Relaxed structures: Pm-3m LaPd3(111) on Fd-3m Si(111)

3 cells of LaPd3(111) on 7 of Si(111), with [11-2] along [2-31]; the film is strained by −0.9% and −0.9% in the plane and +1.0% along its normal. The learned potential PET-MAD placed the film on the substrate, for up to three pairs of terminations. DFT then relaxed up to 6 Å on each side of the interface, with the rest of the substrate held and the rest of the film rigid, and the same atoms of each slab alone.

The interface (7 H, 15 La, 45 Pd and 112 Si atoms), relaxed in r2SCAN+rVV10:
179
Lattice="-1.9202 9.9774 0 -7.6806 -6.6516 0 0 0 50.4" pbc="T T F"
H -5.749 -3.32 7.036
H -7.669 0.006 7.036
H -3.829 0.006 7.036
H -9.589 3.332 7.036
H -5.749 3.332 7.036
H -1.909 3.332 7.036
H -3.829 6.657 7.036
Si -5.752 -3.322 8.53
Si -7.672 0.004 8.53
Si -3.832 0.004 8.53
Si -9.592 3.33 8.53
Si -5.752 3.33 8.53
Si -1.911 3.33 8.53
Si -3.832 6.655 8.53
Si -7.673 -2.215 9.286
Si -3.833 -2.215 9.286
Si -5.753 1.111 9.286
Si -1.913 1.111 9.286
Si -7.673 4.437 9.286
Si -3.833 4.437 9.286
Si -1.912 7.763 9.286
Si -7.671 -2.214 11.635
Si -3.831 -2.214 11.635
Si -5.751 1.112 11.635
Si -1.911 1.112 11.635
Si -7.671 4.438 11.635
Si -3.831 4.438 11.635
Si -1.911 7.764 11.635
Si -7.671 -4.431 12.415
Si -5.751 -1.106 12.415
Si -1.911 -1.106 12.415
Si -7.671 2.22 12.415
Si -3.831 2.22 12.415
Si -5.751 5.546 12.415
Si -1.91 5.546 12.415
Si -7.681 -4.434 14.762
Si -5.76 -1.109 14.762
Si -1.92 -1.109 14.762
Si -7.681 2.217 14.762
Si -3.84 2.217 14.762
Si -5.76 5.543 14.762
Si -1.92 5.543 14.762
Si -5.76 -3.326 15.546
Si -7.681 0 15.546
Si -3.84 0 15.546
Si 0 0 15.546
Si -5.76 3.326 15.546
Si -1.92 3.326 15.546
Si -3.84 6.652 15.546
Si -5.76 -3.326 17.897
Si -7.681 0 17.897
Si -3.84 0 17.897
Si 0 0 17.897
Si -5.76 3.326 17.897
Si -1.92 3.326 17.897
Si -3.84 6.652 17.897
Si -7.681 -2.217 18.681
Si -3.84 -2.217 18.681
Si -5.76 1.109 18.681
Si -1.92 1.109 18.681
Si -7.681 4.434 18.681
Si -3.84 4.434 18.681
Si -1.92 7.76 18.681
Si -7.681 -2.217 21.033
Si -3.84 -2.217 21.033
Si -5.76 1.109 21.033
Si -1.92 1.109 21.033
Si -7.681 4.434 21.033
Si -3.84 4.434 21.033
Si -1.92 7.76 21.033
Si -7.681 -4.434 21.817
Si -5.76 -1.109 21.817
Si -1.92 -1.109 21.817
Si -7.681 2.217 21.817
Si -3.84 2.217 21.817
Si -5.76 5.543 21.817
Si -1.92 5.543 21.817
Si -7.681 -4.434 24.168
Si -5.76 -1.109 24.168
Si -1.92 -1.109 24.168
Si -7.681 2.217 24.168
Si -3.84 2.217 24.168
Si -5.76 5.543 24.168
Si -1.92 5.543 24.168
Si -5.76 -3.326 24.952
Si -7.681 0 24.952
Si -3.84 0 24.952
Si 0 0 24.952
Si -5.76 3.326 24.952
Si -1.92 3.326 24.952
Si -3.84 6.652 24.952
Si -5.771 -3.355 27.306
Si -7.703 0.017 27.308
Si -3.814 0.005 27.307
Si -1.944 3.295 27.309
Si -5.777 3.356 27.305
Si -3.807 6.645 27.308
Si -1.924 9.972 27.304
Si -7.699 -2.219 28.022
Si -3.835 -2.237 28.017
Si -5.753 1.12 28.017
Si -7.709 4.41 28.144
Si -3.843 4.431 28.107
Si -1.89 1.091 28.152
Si -1.924 7.788 28.152
Si -3.813 -2.333 30.377
Si -7.804 -2.192 30.385
Si -5.766 -1.111 30.389
Si -5.688 1.195 30.376
Si -7.743 4.412 30.542
Si -3.85 4.429 30.46
Si -1.879 1.074 30.552
Si -1.922 7.813 30.554
Si -3.781 2.182 31.329
Si -5.829 5.497 31.328
Si -1.939 5.61 31.33
Si -7.697 -4.297 31.388
Si -2.045 -1.195 31.39
Si -7.557 2.159 31.386
Pd -1.867 2.216 33.316
Pd -6.758 3.803 33.284
Pd -2.927 7.245 33.294
La -5.768 -1.122 33.363
La -0.012 -0.01 33.51
Pd -4.635 1.608 33.525
Pd -1.014 5.142 33.524
Pd -5.901 6.508 33.527
Pd -6.705 -3.926 33.559
Pd -2.876 -0.524 33.561
Pd -7.734 1.087 33.551
La -3.85 4.421 33.582
Pd -5.461 -2.755 35.902
Pd -7.344 -0.569 35.902
Pd -4.514 -0.033 35.901
Pd -1.599 0.547 35.94
La -6.407 2.209 35.931
La -0.66 3.323 35.933
Pd -8.334 4.416 35.939
La -4.493 7.746 35.934
Pd -1.62 8.308 35.936
Pd -3.523 2.745 35.955
Pd -5.47 4.975 35.955
Pd -2.57 5.55 35.951
La -5.139 -4.445 38.362
Pd -7.058 -2.227 38.361
Pd -4.178 -1.673 38.362
Pd -1.298 -1.118 38.361
Pd -6.099 0.542 38.361
La -3.219 1.098 38.362
Pd -0.339 1.65 38.361
Pd -8.019 2.761 38.362
Pd -5.138 3.316 38.361
Pd -2.258 3.87 38.362
Pd -4.179 6.085 38.361
La -1.299 6.641 38.362
Pd -6.771 -3.878 40.803
Pd -3.831 -3.308 40.802
La -5.778 -1.116 40.777
Pd -2.893 -0.594 40.801
La -0.018 -0.007 40.777
Pd -7.671 1.127 40.802
Pd -4.85 1.665 40.803
Pd -1.911 2.236 40.802
Pd -6.733 3.84 40.801
La -3.858 4.427 40.777
Pd -0.973 4.949 40.801
Pd -2.93 7.208 40.803
Pd -6.406 -5.537 43.126
Pd -5.456 -2.79 43.12
Pd -7.399 -0.552 43.123
Pd -4.486 0.006 43.126
Pd -1.639 0.557 43.123
Pd -3.535 2.753 43.12
Pd -5.479 4.991 43.123
Pd -2.566 5.549 43.126
Pd -1.615 8.296 43.12
La -2.581 -2.216 43.388
La -6.421 2.218 43.388
La -0.661 3.327 43.388

The strained slab of Pm-3m LaPd3(111) alone (15 La and 45 Pd atoms), relaxed in r2SCAN+rVV10:
60
Lattice="-1.9202 9.9774 0 -7.6806 -6.6516 0 0 0 24" pbc="T T F"
La -5.77 -1.13 6.96
La -3.85 4.413 6.959
La -1.93 9.956 6.959
Pd -6.716 -3.907 7.246
Pd -4.795 1.636 7.246
Pd -2.875 7.179 7.246
Pd -2.901 -0.538 7.252
Pd -7.722 1.064 7.252
Pd -1.962 2.172 7.251
Pd -6.742 3.896 7.252
Pd -0.982 5.004 7.252
Pd -5.802 6.607 7.252
Pd -6.442 -5.575 9.569
Pd -5.469 -2.767 9.569
La -2.584 -2.235 9.585
Pd -7.35 -0.584 9.567
Pd -4.522 -0.032 9.569
Pd -1.589 0.524 9.567
La -6.425 2.2 9.585
Pd -3.549 2.776 9.569
La -0.664 3.308 9.585
Pd -5.43 4.959 9.568
Pd -2.601 5.511 9.569
Pd -1.629 8.319 9.569
Pd -7.058 -2.237 12.001
Pd -4.178 -1.683 12.002
Pd -6.099 0.532 12.001
La -3.219 1.088 12.002
Pd -0.339 1.641 12.001
Pd -8.019 2.751 12.002
Pd -5.138 3.306 12.001
Pd -2.258 3.86 12.002
La -7.059 5.523 12.002
Pd -4.179 6.075 12.001
La -1.299 6.631 12.002
Pd -3.218 8.849 12.001
Pd -6.771 -3.888 14.443
Pd -3.831 -3.317 14.442
La -5.778 -1.126 14.417
Pd -2.893 -0.604 14.441
Pd -7.672 1.117 14.442
Pd -4.851 1.655 14.443
Pd -1.911 2.226 14.442
Pd -6.733 3.831 14.441
La -3.858 4.417 14.417
Pd -0.973 4.939 14.441
Pd -2.93 7.198 14.443
La -1.938 9.96 14.417
Pd -6.406 -5.547 16.766
Pd -5.456 -2.8 16.76
Pd -7.399 -0.561 16.763
Pd -4.486 -0.004 16.766
Pd -1.639 0.547 16.763
Pd -3.535 2.743 16.76
Pd -5.479 4.982 16.763
Pd -2.566 5.539 16.766
Pd -1.615 8.286 16.76
La -2.581 -2.226 17.028
La -6.421 2.208 17.028
La -0.661 3.317 17.028
